Relaxed crystal structures

P2Te3 (R-3m), relaxed in r2SCAN+D4:
{"group": "R-3m", "cell": {"a": 3.911, "c": 29.569}, "sites": [["P", "6c", 0, 0, 0.3927], ["Te", "3a", 0, 0, 0], ["Te", "6c", 0, 0, 0.2218]]}
